Relaxed surfaces of Mo7C6 (Imm2)

Miller indices refer to the conventional cell with roughly a = 2.9 Å, b = 2.9 Å, c = 32.5 Å. A slab's termination, or an adsorbate's site, needn't be the most stable one. Unless it was free, the lattice is the bulk crystal's, which may come from another functional.

A (001) slab (6 C and 7 Mo atoms), relaxed in RPBE with the first 7 atoms held:
13
Lattice="2.9181 0 0 0 3.0006 0 0 0 28.8974" pbc="T T F"
C 0 0 5.986
Mo 1.459 1.5 6.334
Mo 0 0 8.228
C 1.459 0 9.862
Mo 0 1.5 10.705
C 1.459 1.5 12.372
Mo 0 0 13.198
C 1.459 0 14.874
Mo 0 1.5 15.705
C 1.459 1.5 17.403
Mo 0 0 18.196
Mo 1.459 1.5 20.26
C 0 0 20.575

A (001) slab with H added as an adsorbate (24 C, 1 H and 28 Mo atoms), relaxed in RPBE with the first 28 atoms held:
53
Lattice="0 6.0012 0 -5.8363 -3.0006 0 0 0 28.8974" pbc="T T F"
C -2.918 0 5.986
C 0 0 5.986
C -2.918 3.001 5.986
C 0 3.001 5.986
Mo -4.377 -1.5 6.334
Mo -4.377 1.5 6.334
Mo -1.459 1.5 6.334
Mo -1.459 4.501 6.334
Mo -2.918 0 8.228
Mo 0 0 8.228
Mo -2.918 3.001 8.228
Mo 0 3.001 8.228
C -4.377 0 9.862
C -1.459 0 9.862
C -4.377 3.001 9.862
C -1.459 3.001 9.862
Mo -2.918 -1.5 10.705
Mo -2.918 1.5 10.705
Mo 0 1.5 10.705
Mo 0 4.501 10.705
C -4.377 -1.5 12.372
C -4.377 1.5 12.372
C -1.459 1.5 12.372
C -1.459 4.501 12.372
Mo -2.918 0 13.198
Mo 0 0 13.198
Mo -2.918 3.001 13.198
Mo 0 3.001 13.198
C -4.377 0 14.871
C -1.459 0 14.871
C -4.376 3 14.876
C -1.46 3 14.876
Mo -2.918 -1.499 15.707
Mo -2.918 1.498 15.707
Mo 0 1.5 15.705
Mo 0 4.501 15.705
C -4.382 -1.499 17.406
C -4.382 1.498 17.405
C -1.454 1.498 17.405
C -1.454 4.502 17.406
Mo -5.822 0 18.199
Mo -2.918 0 18.154
Mo -0.015 0 18.199
Mo -2.918 3.001 18.217
Mo -4.366 -1.493 20.289
Mo -4.366 1.49 20.289
Mo -1.471 1.49 20.289
Mo -1.47 4.509 20.289
C -5.795 3 20.499
C -2.918 3 20.539
C -0.041 3 20.499
C -2.918 -0.001 21.187
H -2.918 -0.003 22.297

A (001) slab with H added as an adsorbate (24 C, 1 H and 28 Mo atoms), relaxed in RPBE with the first 28 atoms held:
53
Lattice="0 6.0012 0 -5.8363 -3.0006 0 0 0 28.8974" pbc="T T F"
C -2.918 0 5.827
C 0 0 5.827
C -2.918 3.001 5.827
C 0 3.001 5.827
Mo -4.377 -1.5 6.141
Mo -4.377 1.5 6.141
Mo -1.459 1.5 6.141
Mo -1.459 4.501 6.141
Mo -2.918 0 8.207
Mo 0 0 8.207
Mo -2.918 3.001 8.207
Mo 0 3.001 8.207
C -4.377 -1.5 8.999
C -4.377 1.5 8.999
C -1.459 1.5 8.999
C -1.459 4.501 8.999
Mo -2.918 -1.5 10.698
Mo -2.918 1.5 10.698
Mo 0 1.5 10.698
Mo 0 4.501 10.698
C -4.377 0 11.523
C -1.459 0 11.523
C -4.377 3.001 11.523
C -1.459 3.001 11.523
Mo -2.918 0 13.2
Mo 0 0 13.2
Mo -2.918 3.001 13.2
Mo 0 3.001 13.2
C -4.376 -1.499 14.025
C -4.376 1.499 14.025
C -1.461 1.499 14.025
C -1.461 4.502 14.025
Mo -2.918 -1.496 15.696
Mo -2.918 1.496 15.696
Mo 0 1.5 15.691
Mo 0 4.501 15.691
C -4.376 3.001 16.532
C -1.46 3.001 16.532
C -4.375 0 16.555
C -1.461 0 16.555
Mo -2.918 3.001 18.147
Mo -2.918 0 18.176
Mo -5.831 3.001 18.164
Mo -0.006 3.001 18.164
Mo -4.385 -1.513 20.037
Mo -4.384 1.513 20.037
Mo -1.452 1.513 20.037
Mo -1.452 4.488 20.037
C -5.829 3.001 20.399
C -2.918 3.001 20.407
C -0.007 3.001 20.399
C -2.918 0 20.71
H -2.918 -0.001 21.822

A (001) slab with H added as an adsorbate (24 C, 1 H and 28 Mo atoms), relaxed in RPBE with the first 28 atoms held:
53
Lattice="0 6.0012 0 -5.8363 -3.0006 0 0 0 28.8974" pbc="T T F"
C -2.918 0 5.986
C 0 0 5.986
C -2.918 3.001 5.986
C 0 3.001 5.986
Mo -4.377 -1.5 6.334
Mo -4.377 1.5 6.334
Mo -1.459 1.5 6.334
Mo -1.459 4.501 6.334
Mo -2.918 0 8.228
Mo 0 0 8.228
Mo -2.918 3.001 8.228
Mo 0 3.001 8.228
C -4.377 0 9.862
C -1.459 0 9.862
C -4.377 3.001 9.862
C -1.459 3.001 9.862
Mo -2.918 -1.5 10.705
Mo -2.918 1.5 10.705
Mo 0 1.5 10.705
Mo 0 4.501 10.705
C -4.377 -1.5 12.372
C -4.377 1.5 12.372
C -1.459 1.5 12.372
C -1.459 4.501 12.372
Mo -2.918 0 13.198
Mo 0 0 13.198
Mo -2.918 3.001 13.198
Mo 0 3.001 13.198
C -4.377 -0.006 14.874
C -1.459 0 14.873
C -4.377 3.007 14.874
C -1.459 3.001 14.873
Mo -5.836 -1.5 15.713
Mo -2.919 -1.5 15.713
Mo -2.918 1.5 15.694
Mo 0 4.501 15.694
C -4.377 1.5 17.37
C -1.474 1.5 17.396
C -1.444 4.501 17.396
C -4.377 -1.5 17.451
Mo -2.916 0.022 18.197
Mo -2.916 2.979 18.197
Mo -0.002 3.023 18.197
Mo -0.002 5.979 18.197
Mo -4.377 1.5 20.243
Mo -4.377 -1.5 20.285
Mo -1.49 1.5 20.259
Mo -1.428 4.501 20.259
C -2.913 0.01 20.543
C -2.913 2.99 20.543
C -0.005 3.011 20.543
C -0.005 5.991 20.543
H -4.377 -1.5 21.984

A (001) slab with CO added as an adsorbate (25 C, 28 Mo and 1 O atoms), relaxed in RPBE with the first 28 atoms held:
54
Lattice="0 6.0012 0 -5.8363 -3.0006 0 0 0 28.8974" pbc="T T F"
C -2.918 0 5.986
C 0 0 5.986
C -2.918 3.001 5.986
C 0 3.001 5.986
Mo -4.377 -1.5 6.334
Mo -4.377 1.5 6.334
Mo -1.459 1.5 6.334
Mo -1.459 4.501 6.334
Mo -2.918 0 8.228
Mo 0 0 8.228
Mo -2.918 3.001 8.228
Mo 0 3.001 8.228
C -4.377 0 9.862
C -1.459 0 9.862
C -4.377 3.001 9.862
C -1.459 3.001 9.862
Mo -2.918 -1.5 10.705
Mo -2.918 1.5 10.705
Mo 0 1.5 10.705
Mo 0 4.501 10.705
C -4.377 -1.5 12.372
C -4.377 1.5 12.372
C -1.459 1.5 12.372
C -1.459 4.501 12.372
Mo -2.918 0 13.198
Mo 0 0 13.198
Mo -2.918 3.001 13.198
Mo 0 3.001 13.198
C -4.379 0 14.876
C -1.457 0 14.871
C -4.379 3.001 14.871
C -1.458 3.001 14.876
Mo -2.918 -1.5 15.705
Mo -2.918 1.5 15.705
Mo 0 1.499 15.709
Mo 0 4.503 15.709
C -4.372 -1.499 17.407
C -4.371 1.5 17.407
C -1.464 1.501 17.407
C -1.465 4.5 17.407
Mo -2.893 0 18.193
Mo 0 0 18.16
Mo -2.943 3.001 18.193
Mo 0 3.001 18.229
Mo -4.383 -1.492 20.293
Mo -4.384 1.493 20.294
Mo -1.453 1.509 20.294
Mo -1.453 4.493 20.294
C -2.963 0 20.463
C -2.874 3.001 20.463
C 0 3.001 20.556
C 0 0 21.333
C 0.001 0.004 22.673
O -5.836 -2.994 23.848

A (001) slab with CO added as an adsorbate (25 C, 28 Mo and 1 O atoms), relaxed in RPBE with the first 28 atoms held:
54
Lattice="0 6.0012 0 -5.8363 -3.0006 0 0 0 28.8974" pbc="T T F"
C -2.918 0 5.986
C 0 0 5.986
C -2.918 3.001 5.986
C 0 3.001 5.986
Mo -4.377 -1.5 6.334
Mo -4.377 1.5 6.334
Mo -1.459 1.5 6.334
Mo -1.459 4.501 6.334
Mo -2.918 0 8.228
Mo 0 0 8.228
Mo -2.918 3.001 8.228
Mo 0 3.001 8.228
C -4.377 0 9.862
C -1.459 0 9.862
C -4.377 3.001 9.862
C -1.459 3.001 9.862
Mo -2.918 -1.5 10.705
Mo -2.918 1.5 10.705
Mo 0 1.5 10.705
Mo 0 4.501 10.705
C -4.377 -1.5 12.372
C -4.377 1.5 12.372
C -1.459 1.5 12.372
C -1.459 4.501 12.372
Mo -2.918 0 13.198
Mo 0 0 13.198
Mo -2.918 3.001 13.198
Mo 0 3.001 13.198
C -4.377 0.005 14.874
C -1.459 0 14.872
C -4.377 2.995 14.874
C -1.459 3 14.872
Mo -5.834 1.5 15.709
Mo -2.918 1.5 15.709
Mo 0 1.5 15.694
Mo -2.917 4.501 15.694
C -4.376 -1.5 17.372
C -4.376 1.5 17.445
C -1.435 1.5 17.387
C -1.481 4.501 17.386
Mo -5.831 -2.974 18.196
Mo -5.831 -0.027 18.196
Mo -2.92 -0.028 18.196
Mo -2.92 3.027 18.196
Mo -4.375 -1.5 20.221
Mo -1.419 1.501 20.249
Mo -1.497 4.502 20.249
Mo -4.376 1.501 20.412
C -2.901 -0.022 20.538
C -0.014 0.023 20.536
C -2.902 3.023 20.537
C -0.014 2.979 20.538
C -4.38 1.501 22.439
O -4.385 1.5 23.595

A (001) slab with CO added as an adsorbate (25 C, 28 Mo and 1 O atoms), relaxed in RPBE with the first 28 atoms held:
54
Lattice="0 6.0012 0 -5.8363 -3.0006 0 0 0 28.8974" pbc="T T F"
C -2.918 0 5.827
C 0 0 5.827
C -2.918 3.001 5.827
C 0 3.001 5.827
Mo -4.377 -1.5 6.141
Mo -4.377 1.5 6.141
Mo -1.459 1.5 6.141
Mo -1.459 4.501 6.141
Mo -2.918 0 8.207
Mo 0 0 8.207
Mo -2.918 3.001 8.207
Mo 0 3.001 8.207
C -4.377 -1.5 8.999
C -4.377 1.5 8.999
C -1.459 1.5 8.999
C -1.459 4.501 8.999
Mo -2.918 -1.5 10.698
Mo -2.918 1.5 10.698
Mo 0 1.5 10.698
Mo 0 4.501 10.698
C -4.377 0 11.523
C -1.459 0 11.523
C -4.377 3.001 11.523
C -1.459 3.001 11.523
Mo -2.918 0 13.2
Mo 0 0 13.2
Mo -2.918 3.001 13.2
Mo 0 3.001 13.2
C -4.379 -1.5 14.026
C -4.376 1.5 14.026
C -1.459 1.5 14.027
C -1.459 4.501 14.025
Mo -2.917 -1.5 15.69
Mo -2.918 1.5 15.697
Mo 0 1.5 15.697
Mo 0 4.501 15.69
C -4.377 0 16.545
C -1.459 -0.005 16.538
C -4.377 3.001 16.545
C -1.459 3.006 16.538
Mo -2.91 -0.017 18.171
Mo -2.91 3.017 18.171
Mo -0.008 3.018 18.171
Mo -0.008 5.984 18.171
Mo -1.459 1.5 20.043
Mo -4.377 -1.5 20.074
Mo -4.377 1.501 20.074
Mo -1.458 4.501 20.271
C -5.82 -2.978 20.39
C -5.821 -0.022 20.389
C -2.933 0.022 20.389
C -2.933 2.979 20.388
C -1.458 4.499 22.34
O -1.458 4.496 23.495

A (001) slab (24 C and 28 Mo atoms), relaxed in RPBE with the first 28 atoms held:
52
Lattice="0 6.0012 0 -5.8363 -3.0006 0 0 0 28.8974" pbc="T T F"
C -2.918 0 5.986
C 0 0 5.986
C -2.918 3.001 5.986
C 0 3.001 5.986
Mo -4.377 -1.5 6.334
Mo -4.377 1.5 6.334
Mo -1.459 1.5 6.334
Mo -1.459 4.501 6.334
Mo -2.918 0 8.228
Mo 0 0 8.228
Mo -2.918 3.001 8.228
Mo 0 3.001 8.228
C -4.377 0 9.862
C -1.459 0 9.862
C -4.377 3.001 9.862
C -1.459 3.001 9.862
Mo -2.918 -1.5 10.705
Mo -2.918 1.5 10.705
Mo 0 1.5 10.705
Mo 0 4.501 10.705
C -4.377 -1.5 12.372
C -4.377 1.5 12.372
C -1.459 1.5 12.372
C -1.459 4.501 12.372
Mo -2.918 0 13.198
Mo 0 0 13.198
Mo -2.918 3.001 13.198
Mo 0 3.001 13.198
C -4.377 0 14.874
C -1.459 0 14.874
C -4.377 3.001 14.874
C -1.459 3.001 14.874
Mo -2.918 -1.5 15.704
Mo -2.918 1.5 15.704
Mo 0 1.5 15.704
Mo 0 4.501 15.704
C -4.377 -1.5 17.403
C -4.377 1.501 17.402
C -1.459 1.5 17.403
C -1.459 4.501 17.402
Mo -2.918 0 18.197
Mo 0 0 18.196
Mo -2.918 3.001 18.197
Mo 0 3.001 18.198
Mo -4.377 -1.499 20.262
Mo -4.377 1.5 20.263
Mo -1.46 1.502 20.263
Mo -1.459 4.501 20.263
C -2.918 0 20.577
C 0 0 20.578
C -2.918 3.001 20.577
C 0 3.001 20.574
